Relaxed structures: Fm-3m LiCl(100) on I-42d CuInSe2(101)

9 cells of LiCl(100) on 3 of CuInSe2(101), with [011] along [1-3-1]; the film is strained by +1.7% and −4.8% in the plane and +1.4% along its normal. The learned potential PET-MAD placed the film on the substrate, for up to three pairs of terminations. DFT then relaxed up to 6 Å on each side of the interface, with the rest of the substrate held and the rest of the film rigid, and the same atoms of each slab alone.

The interface (72 Cl, 30 Cu, 30 In, 72 Li and 60 Se atoms), relaxed in r2SCAN+rVV10:
264
Lattice="8.6791 6.4874 0 -8.6791 6.4874 0 0 0 60.48" pbc="T T F"
Se -4.401 5.8 7.436
Se 1.385 5.8 7.436
Se 7.171 5.8 7.436
Se -1.185 3.359 8.605
Se -4.078 9.846 8.605
Se 1.708 9.846 8.605
In -5.349 7.661 8.812
In 0.437 7.661 8.812
In 6.223 7.661 8.812
In -2.87 5.156 9.379
In 2.916 5.156 9.379
In 0.023 11.643 9.379
Se -7.359 7.267 10.34
Se -1.573 7.267 10.34
Se 4.214 7.267 10.34
Cu -0.144 2.715 10.662
Cu -3.037 9.202 10.662
Cu 2.749 9.202 10.662
Se -4.494 4.567 11.374
Se 1.292 4.567 11.374
Se -1.601 11.055 11.374
Cu -5.768 6.517 12.003
Cu 0.018 6.517 12.003
Cu 5.804 6.517 12.003
Se -1.458 1.921 12.531
Se -4.351 8.408 12.531
Se 1.434 8.408 12.531
In -2.893 3.944 13.325
In 2.893 3.944 13.325
In 0 10.431 13.325
Se -7.058 5.888 13.973
Se -1.272 5.888 13.973
Se 4.514 5.888 13.973
In 0 1.345 14.62
In -2.893 7.833 14.62
In 2.893 7.833 14.62
Se -4.34 3.368 15.424
Se 1.446 3.368 15.424
Se -1.446 9.855 15.424
Cu -5.786 5.234 15.915
Cu 0 5.234 15.915
Cu 5.786 5.234 15.915
Se -4.514 7.178 16.562
Se 1.272 7.178 16.562
Se 7.058 7.178 16.562
Cu -2.893 2.635 17.209
Cu 2.893 2.635 17.209
Cu 0 9.123 17.209
Se -1.447 4.502 17.701
Se 4.34 4.502 17.701
Se 1.446 10.989 17.701
In 0 0.037 18.504
In -2.893 6.524 18.504
In 2.893 6.524 18.504
Se 1.621 1.981 19.152
Se -1.272 8.469 19.152
Se 4.514 8.469 19.152
In 0 3.926 19.799
In -2.893 10.413 19.799
In 2.893 10.413 19.799
Se -4.34 5.948 20.603
Se 1.447 5.948 20.603
Se 7.233 5.948 20.603
Cu -5.786 7.814 21.094
Cu 0 7.814 21.094
Cu 5.786 7.814 21.094
Se -1.621 3.271 21.741
Se 4.165 3.271 21.741
Se 1.272 9.759 21.741
Cu -2.893 5.216 22.388
Cu 2.893 5.216 22.388
Cu 0 11.703 22.388
Se -7.233 7.082 22.879
Se -1.446 7.082 22.879
Se 4.339 7.082 22.879
In 0 2.617 23.683
In -2.893 9.104 23.683
In 2.893 9.104 23.683
Se -4.165 4.561 24.331
Se 1.621 4.561 24.331
Se -1.272 11.049 24.331
In -5.786 6.506 24.978
In 0 6.506 24.978
In 5.786 6.506 24.978
Se -1.446 2.041 25.782
Se -4.339 8.528 25.782
Se 1.447 8.528 25.782
Cu -2.893 3.907 26.273
Cu 2.893 3.907 26.273
Cu 0 10.395 26.273
Se -7.407 5.852 26.92
Se -1.621 5.852 26.92
Se 4.165 5.851 26.92
Cu 2.933 7.819 27.527
Cu 0 1.302 27.551
Cu -2.864 7.817 27.56
Se 1.4 3.199 28.015
Se -1.397 9.66 28.081
Se 4.363 9.664 28.067
In -5.774 5.178 28.862
In -0.043 5.181 28.885
In 5.778 5.157 28.857
Se 1.601 7.146 29.412
Se -4.27 7.233 29.438
Se 7.357 7.149 29.452
In -2.933 2.591 30.229
In 2.699 2.609 30.196
In 0.064 9.12 30.209
Se 4.262 4.605 30.946
Cu 0.358 0.317 31.016
Se -1.572 4.722 30.961
Cu 3.233 6.79 30.997
Cu -2.583 6.929 30.987
Se 1.488 11.188 31.033
Cu -2.833 9.661 31.7
Se 1.4 1.953 32.271
Se -1.182 8.259 32.267
Se 4.441 8.278 32.254
Cu 3.145 10.186 32.298
Cu 0.052 3.825 32.372
Cl 0.151 5.128 34.416
Cl -4.832 4.623 34.5
Cl -1.806 2.384 34.989
Li -2.318 4.882 35.007
Cl 4.927 5.934 35.026
Li -0.436 7.912 34.954
Cl 1.983 8.133 34.973
Li 4.474 8.384 34.963
Li 0.645 2.65 35.078
Cl 3.048 3.101 35.105
Li 2.513 5.595 35.085
Cl -7.646 6.662 35.138
Li -5.259 7.113 35.06
Cl -2.828 7.37 35.078
Cl -0.882 10.358 35.099
Li 7.31 6.358 35.184
Li -3.259 9.939 35.209
Li 1.515 10.683 35.169
Li -1.835 2.367 37.508
Cl -2.313 4.878 37.51
Li 2.016 8.133 37.493
Cl 4.422 8.533 37.543
Cl 0.57 2.774 37.597
Li 2.998 3.082 37.575
Cl 2.466 5.628 37.568
Li 4.902 5.981 37.551
Li -7.626 6.705 37.597
Cl -5.203 7.012 37.615
Li -2.799 7.418 37.553
Cl -0.383 7.732 37.569
Li -0.863 10.302 37.588
Cl 1.576 10.639 37.61
Li -4.719 4.528 37.73
Li 0.085 5.257 37.745
Cl 7.31 6.357 37.651
Cl -3.272 9.934 37.661
Cl -1.836 2.37 40.174
Li 0.575 2.73 40.174
Cl 2.985 3.091 40.174
Cl -4.729 4.532 40.174
Li -2.318 4.893 40.174
Cl 0.092 5.253 40.174
Li 2.503 5.614 40.174
Cl 4.914 5.974 40.174
Li 7.325 6.334 40.174
Cl -7.622 6.695 40.174
Li -5.212 7.055 40.174
Cl -2.801 7.416 40.174
Li -0.39 7.776 40.174
Cl 2.021 8.136 40.174
Li 4.432 8.497 40.174
Li -3.283 9.939 40.174
Cl -0.872 10.299 40.174
Li 1.539 10.659 40.174
Li -1.836 2.37 42.749
Cl 0.575 2.73 42.749
Li 2.985 3.091 42.749
Li -4.729 4.532 42.749
Cl -2.318 4.893 42.749
Li 0.092 5.253 42.749
Cl 2.503 5.614 42.749
Li 4.914 5.974 42.749
Cl 7.325 6.334 42.749
Li -7.622 6.695 42.749
Cl -5.212 7.055 42.749
Li -2.801 7.416 42.749
Cl -0.39 7.776 42.749
Li 2.021 8.136 42.749
Cl 4.432 8.497 42.749
Cl -3.283 9.939 42.749
Li -0.872 10.299 42.749
Cl 1.539 10.659 42.749
Cl -1.836 2.37 45.325
Li 0.575 2.73 45.325
Cl 2.985 3.091 45.325
Cl -4.729 4.532 45.325
Li -2.318 4.893 45.325
Cl 0.092 5.253 45.325
Li 2.503 5.614 45.325
Cl 4.914 5.974 45.325
Li 7.325 6.334 45.325
Cl -7.622 6.695 45.325
Li -5.212 7.055 45.325
Cl -2.801 7.416 45.325
Li -0.39 7.776 45.325
Cl 2.021 8.136 45.325
Li 4.432 8.497 45.325
Li -3.283 9.939 45.325
Cl -0.872 10.299 45.325
Li 1.539 10.659 45.325
Li -1.836 2.37 47.901
Cl 0.575 2.73 47.901
Li 2.985 3.091 47.901
Li -4.729 4.532 47.901
Cl -2.318 4.893 47.901
Li 0.092 5.253 47.901
Cl 2.503 5.614 47.901
Li 4.914 5.974 47.901
Cl 7.325 6.334 47.901
Li -7.622 6.695 47.901
Cl -5.212 7.055 47.901
Li -2.801 7.416 47.901
Cl -0.39 7.776 47.901
Li 2.021 8.136 47.901
Cl 4.432 8.497 47.901
Cl -3.283 9.939 47.901
Li -0.872 10.299 47.901
Cl 1.539 10.659 47.901
Cl -1.835 2.369 50.447
Cl 2.986 3.09 50.447
Cl -4.729 4.531 50.447
Cl 0.093 5.252 50.447
Cl 4.915 5.973 50.447
Cl -7.621 6.694 50.447
Cl -2.8 7.415 50.447
Cl 2.022 8.136 50.447
Cl -0.871 10.298 50.447
Li 0.579 2.736 50.514
Li -2.314 4.899 50.514
Li 2.507 5.62 50.514
Li 7.329 6.34 50.514
Li -5.208 7.061 50.514
Li -0.386 7.782 50.514
Li 4.436 8.503 50.514
Li -3.279 9.944 50.514
Li 1.543 10.665 50.514
Li -1.836 2.374 52.89
Li 2.985 3.095 52.89
Li -4.729 4.536 52.89
Li 0.092 5.257 52.89
Li 4.914 5.978 52.89
Li -7.622 6.699 52.89
Li -2.801 7.42 52.89
Li 2.021 8.14 52.89
Li -0.872 10.303 52.89
Cl 0.575 2.73 53.077
Cl -2.318 4.892 53.077
Cl 2.504 5.613 53.077
Cl 7.325 6.334 53.077
Cl -5.211 7.055 53.077
Cl -0.389 7.776 53.077
Cl 4.433 8.496 53.077
Cl -3.282 9.938 53.077
Cl 1.54 10.659 53.077

The strained slab of Fm-3m LiCl(100) alone (72 Cl and 72 Li atoms), relaxed in r2SCAN+rVV10:
144
Lattice="8.6791 6.4874 0 -8.6791 6.4874 0 0 0 32" pbc="T T F"
Cl -1.827 2.374 6.96
Cl 2.991 3.095 6.961
Cl -4.72 4.532 6.962
Cl 0.102 5.252 6.954
Cl 4.924 5.976 6.96
Cl -7.61 6.696 6.961
Cl -2.791 7.419 6.96
Cl 2.032 8.14 6.959
Cl -0.865 10.302 6.96
Li 0.582 2.747 7.159
Li -2.309 4.903 7.158
Li 2.514 5.621 7.157
Li 7.335 6.34 7.156
Li -5.202 7.052 7.16
Li -0.381 7.782 7.158
Li 4.44 8.507 7.156
Li -3.278 9.95 7.157
Li 1.543 10.667 7.157
Li -1.827 2.375 9.508
Li 2.994 3.097 9.507
Li -4.721 4.538 9.51
Li 0.101 5.259 9.509
Li 4.923 5.98 9.51
Li -7.615 6.7 9.507
Li -2.793 7.423 9.508
Li 2.03 8.143 9.509
Li -0.864 10.306 9.509
Cl 0.583 2.734 9.592
Cl -2.31 4.895 9.592
Cl 2.512 5.618 9.593
Cl 7.334 6.337 9.592
Cl -5.203 7.059 9.593
Cl -0.381 7.781 9.593
Cl 4.442 8.501 9.591
Cl -3.275 9.943 9.592
Cl 1.548 10.662 9.593
Cl -1.828 2.374 12.143
Li 0.583 2.735 12.143
Cl 2.994 3.095 12.143
Cl -4.721 4.537 12.143
Li -2.31 4.897 12.143
Cl 0.101 5.257 12.143
Li 2.511 5.618 12.143
Cl 4.922 5.978 12.143
Li 7.333 6.339 12.143
Cl -7.614 6.699 12.143
Li -5.203 7.059 12.143
Cl -2.792 7.42 12.143
Li -0.382 7.78 12.143
Cl 2.029 8.141 12.143
Li 4.44 8.501 12.143
Li -3.275 9.943 12.143
Cl -0.864 10.303 12.143
Li 1.547 10.664 12.143
Li -1.828 2.374 14.718
Cl 0.583 2.735 14.718
Li 2.994 3.095 14.718
Li -4.721 4.537 14.718
Cl -2.31 4.897 14.718
Li 0.101 5.257 14.718
Cl 2.511 5.618 14.718
Li 4.922 5.978 14.718
Cl 7.333 6.339 14.718
Li -7.614 6.699 14.718
Cl -5.203 7.059 14.718
Li -2.792 7.42 14.718
Cl -0.382 7.78 14.718
Li 2.029 8.141 14.718
Cl 4.44 8.501 14.718
Cl -3.275 9.943 14.718
Li -0.864 10.303 14.718
Cl 1.547 10.664 14.718
Cl -1.828 2.374 17.294
Li 0.583 2.735 17.294
Cl 2.994 3.095 17.294
Cl -4.721 4.537 17.294
Li -2.31 4.897 17.294
Cl 0.101 5.257 17.294
Li 2.511 5.618 17.294
Cl 4.922 5.978 17.294
Li 7.333 6.339 17.294
Cl -7.614 6.699 17.294
Li -5.203 7.059 17.294
Cl -2.792 7.42 17.294
Li -0.382 7.78 17.294
Cl 2.029 8.141 17.294
Li 4.44 8.501 17.294
Li -3.275 9.943 17.294
Cl -0.864 10.303 17.294
Li 1.547 10.664 17.294
Li -1.828 2.374 19.87
Cl 0.583 2.735 19.87
Li 2.994 3.095 19.87
Li -4.721 4.537 19.87
Cl -2.31 4.897 19.87
Li 0.101 5.257 19.87
Cl 2.511 5.618 19.87
Li 4.922 5.978 19.87
Cl 7.333 6.339 19.87
Li -7.614 6.699 19.87
Cl -5.203 7.059 19.87
Li -2.792 7.42 19.87
Cl -0.382 7.78 19.87
Li 2.029 8.141 19.87
Cl 4.44 8.501 19.87
Cl -3.275 9.943 19.87
Li -0.864 10.303 19.87
Cl 1.547 10.664 19.87
Cl -1.827 2.373 22.416
Cl 2.995 3.094 22.416
Cl -4.72 4.536 22.416
Cl 0.102 5.256 22.416
Cl 4.923 5.977 22.416
Cl -7.613 6.698 22.416
Cl -2.792 7.419 22.416
Cl 2.03 8.14 22.416
Cl -0.863 10.302 22.416
Li 0.587 2.74 22.483
Li -2.306 4.903 22.483
Li 2.515 5.624 22.483
Li 7.337 6.345 22.483
Li -5.199 7.066 22.483
Li -0.378 7.786 22.483
Li 4.444 8.507 22.483
Li -3.271 9.949 22.483
Li 1.551 10.67 22.483
Li -1.828 2.378 24.859
Li 2.994 3.099 24.859
Li -4.721 4.541 24.859
Li 0.101 5.261 24.859
Li 4.922 5.982 24.859
Li -7.614 6.703 24.859
Li -2.793 7.424 24.859
Li 2.029 8.145 24.859
Li -0.864 10.307 24.859
Cl 0.583 2.734 25.046
Cl -2.31 4.897 25.046
Cl 2.512 5.617 25.046
Cl 7.334 6.338 25.046
Cl -5.203 7.059 25.046
Cl -0.381 7.78 25.046
Cl 4.441 8.501 25.046
Cl -3.274 9.942 25.046
Cl 1.548 10.663 25.046

The interface (72 Cl, 30 Cu, 30 In, 72 Li and 60 Se atoms), relaxed in r2SCAN+rVV10:
264
Lattice="8.6791 6.4874 0 -8.6791 6.4874 0 0 0 60.48" pbc="T T F"
Se 1.609 2.059 7.37
Se -1.284 8.546 7.37
Se 4.502 8.546 7.37
Cu 0.001 0.68 8.144
Cu -2.892 7.167 8.144
Cu 2.894 7.167 8.144
Cu 0.295 3.376 8.739
Cu -2.598 9.863 8.739
Cu 3.188 9.863 8.739
Se -4.482 5.729 8.918
Se 1.304 5.729 8.918
Se 7.09 5.729 8.918
In -5.903 7.874 9.562
In -0.117 7.874 9.562
In 5.669 7.874 9.562
Se -1.355 3.284 10.376
Se -4.248 9.772 10.376
Se 1.538 9.772 10.376
In -2.915 5.309 10.966
In 2.871 5.309 10.966
In -0.022 11.796 10.966
Se -7.224 7.289 11.768
Se -1.438 7.289 11.768
Se 4.348 7.289 11.768
Cu 0 2.654 12.26
Cu -2.893 9.141 12.26
Cu 2.893 9.141 12.26
Se -4.514 4.598 12.907
Se 1.272 4.598 12.907
Se -1.621 11.085 12.907
Cu -5.786 6.542 13.555
Cu 0 6.542 13.555
Cu 5.786 6.542 13.555
Se -1.446 1.922 14.046
Se -4.34 8.409 14.046
Se 1.446 8.409 14.046
In -2.893 3.944 14.849
In 2.893 3.944 14.849
In 0 10.431 14.849
Se -7.058 5.888 15.497
Se -1.272 5.888 15.497
Se 4.514 5.888 15.497
In 0 1.345 16.144
In -2.893 7.833 16.144
In 2.893 7.833 16.144
Se -4.34 3.368 16.948
Se 1.446 3.368 16.948
Se -1.446 9.855 16.948
Cu -5.786 5.234 17.439
Cu 0 5.234 17.439
Cu 5.786 5.234 17.439
Se -4.514 7.178 18.086
Se 1.272 7.178 18.086
Se 7.058 7.178 18.086
Cu -2.893 2.635 18.734
Cu 2.893 2.635 18.734
Cu 0 9.123 18.734
Se -1.447 4.502 19.224
Se 4.34 4.502 19.224
Se 1.446 10.989 19.224
In 0 0.037 20.028
In -2.893 6.524 20.028
In 2.893 6.524 20.028
Se 1.621 1.981 20.676
Se -1.272 8.469 20.676
Se 4.514 8.469 20.676
In 0 3.926 21.323
In -2.893 10.413 21.323
In 2.893 10.413 21.323
Se -4.34 5.948 22.127
Se 1.447 5.948 22.127
Se 7.233 5.948 22.127
Cu -5.786 7.814 22.618
Cu 0 7.814 22.618
Cu 5.786 7.814 22.618
Se -1.621 3.271 23.265
Se 4.165 3.271 23.265
Se 1.272 9.759 23.265
Cu -2.893 5.216 23.912
Cu 2.893 5.216 23.912
Cu 0 11.703 23.912
Se -7.233 7.082 24.403
Se -1.446 7.082 24.403
Se 4.339 7.082 24.403
In 0 2.617 25.207
In -2.893 9.104 25.207
In 2.893 9.104 25.207
Se -4.165 4.561 25.855
Se 1.621 4.561 25.855
Se -1.272 11.049 25.855
In -5.786 6.506 26.502
In 0 6.506 26.502
In 5.786 6.506 26.502
Se -1.442 2.027 27.315
Se -4.361 8.535 27.301
Se 1.415 8.541 27.302
Cu -2.894 3.897 27.814
Cu -0.008 10.437 27.844
Cu 2.827 3.889 27.853
Se -1.575 5.827 28.442
Se -7.382 5.889 28.445
Se 4.12 5.87 28.393
Cu -2.982 7.676 29.076
Cu -0.114 1.253 29.195
Cu 2.731 7.712 29.162
Se -1.602 9.658 29.477
Se 4.184 9.66 29.471
Se 1.375 3.127 29.631
In 5.716 5.249 30.372
In 0.07 5.272 30.436
In -5.665 5.36 30.386
In -2.521 2.719 31.028
In 0.406 9.315 31.013
Se 7.432 7.034 31.191
Se -3.996 7.149 31.165
Se 1.689 7.14 31.248
In 3.09 2.627 31.552
Se 1.306 11.332 32.212
Se -1.652 4.716 32.251
Se 4.058 4.851 32.253
Cl -6.323 8.226 33.954
Li 1.805 11.598 34.912
Li -0.072 1.87 35.011
Cl -2.488 2.172 34.955
Li -1.947 4.702 35.028
Cl -4.457 5.11 34.986
Cl -1.476 7.224 34.997
Li -3.87 7.564 35.048
Li 2.933 4.124 35.115
Cl 0.515 4.357 35.124
Cl 1.361 9.267 35.146
Cl -0.524 12.275 35.073
Li 5.739 6.098 35.19
Cl 3.35 6.545 35.176
Li 0.919 6.808 35.245
Cl -3.385 10.047 35.22
Li 3.802 9.018 35.254
Li -1.018 9.718 35.313
Li -4.396 5.065 37.549
Cl 0.007 1.815 37.556
Li -2.435 2.183 37.585
Li 0.443 4.34 37.604
Cl -1.984 4.687 37.614
Cl -6.793 5.443 37.614
Li -1.511 7.188 37.59
Cl -3.958 7.551 37.589
Li -0.51 12.274 37.587
Cl 2.849 3.928 37.665
Cl 5.762 6.157 37.683
Li 3.337 6.497 37.659
Cl 0.909 6.841 37.708
Cl 3.828 9.046 37.682
Li 1.404 9.371 37.67
Cl -1.003 9.727 37.722
Li -3.419 10.096 37.665
Li -6.318 7.92 37.871
Li -0.042 1.808 40.233
Cl -2.453 2.168 40.233
Li 2.851 3.971 40.233
Cl 0.44 4.331 40.233
Li -1.971 4.691 40.233
Cl -4.382 5.052 40.233
Li -6.793 5.412 40.233
Li 5.744 6.133 40.233
Cl 3.333 6.493 40.233
Li 0.922 6.854 40.233
Cl -1.489 7.214 40.233
Li -3.9 7.575 40.233
Cl -6.311 7.935 40.233
Li 3.815 9.016 40.233
Cl 1.404 9.377 40.233
Li -1.007 9.737 40.233
Cl -3.417 10.098 40.233
Cl -0.524 12.26 40.233
Cl -0.042 1.808 42.808
Li -2.453 2.168 42.808
Cl 2.851 3.971 42.808
Li 0.44 4.331 42.808
Cl -1.971 4.691 42.808
Li -4.382 5.052 42.808
Cl -6.793 5.412 42.808
Cl 5.744 6.133 42.808
Li 3.333 6.493 42.808
Cl 0.922 6.854 42.808
Li -1.489 7.214 42.808
Cl -3.9 7.575 42.808
Li -6.311 7.935 42.808
Cl 3.815 9.016 42.808
Li 1.404 9.377 42.808
Cl -1.007 9.737 42.808
Li -3.417 10.098 42.808
Li -0.524 12.26 42.808
Li -0.042 1.808 45.384
Cl -2.453 2.168 45.384
Li 2.851 3.971 45.384
Cl 0.44 4.331 45.384
Li -1.971 4.691 45.384
Cl -4.382 5.052 45.384
Li -6.793 5.412 45.384
Li 5.744 6.133 45.384
Cl 3.333 6.493 45.384
Li 0.922 6.854 45.384
Cl -1.489 7.214 45.384
Li -3.9 7.575 45.384
Cl -6.311 7.935 45.384
Li 3.815 9.016 45.384
Cl 1.404 9.377 45.384
Li -1.007 9.737 45.384
Cl -3.417 10.098 45.384
Cl -0.524 12.26 45.384
Cl -0.042 1.808 47.96
Li -2.453 2.168 47.96
Cl 2.851 3.971 47.96
Li 0.44 4.331 47.96
Cl -1.971 4.691 47.96
Li -4.382 5.052 47.96
Cl -6.793 5.412 47.96
Cl 5.744 6.133 47.96
Li 3.333 6.493 47.96
Cl 0.922 6.854 47.96
Li -1.489 7.214 47.96
Cl -3.9 7.575 47.96
Li -6.311 7.935 47.96
Cl 3.815 9.016 47.96
Li 1.404 9.377 47.96
Cl -1.007 9.737 47.96
Li -3.417 10.098 47.96
Li -0.524 12.26 47.96
Cl -2.454 2.168 50.506
Cl 0.439 4.33 50.506
Cl -4.383 5.051 50.506
Cl 3.332 6.492 50.506
Cl -1.49 7.213 50.506
Cl -6.311 7.934 50.506
Cl 1.403 9.376 50.506
Cl -3.418 10.097 50.506
Cl -0.525 12.259 50.506
Li -0.046 1.814 50.573
Li 2.847 3.977 50.573
Li -1.975 4.697 50.573
Li -6.797 5.418 50.573
Li 5.74 6.139 50.573
Li 0.918 6.86 50.573
Li -3.904 7.581 50.573
Li 3.811 9.022 50.573
Li -1.011 9.743 50.573
Li -2.453 2.172 52.949
Li 0.44 4.335 52.949
Li -4.382 5.056 52.949
Li 3.333 6.497 52.949
Li -1.489 7.218 52.949
Li -6.31 7.939 52.949
Li 1.404 9.381 52.949
Li -3.417 10.101 52.949
Li -0.524 12.264 52.949
Cl -0.043 1.808 53.136
Cl 2.85 3.97 53.136
Cl -1.972 4.691 53.136
Cl -6.793 5.412 53.136
Cl 5.743 6.133 53.136
Cl 0.921 6.853 53.136
Cl -3.9 7.574 53.136
Cl 3.814 9.016 53.136
Cl -1.007 9.737 53.136
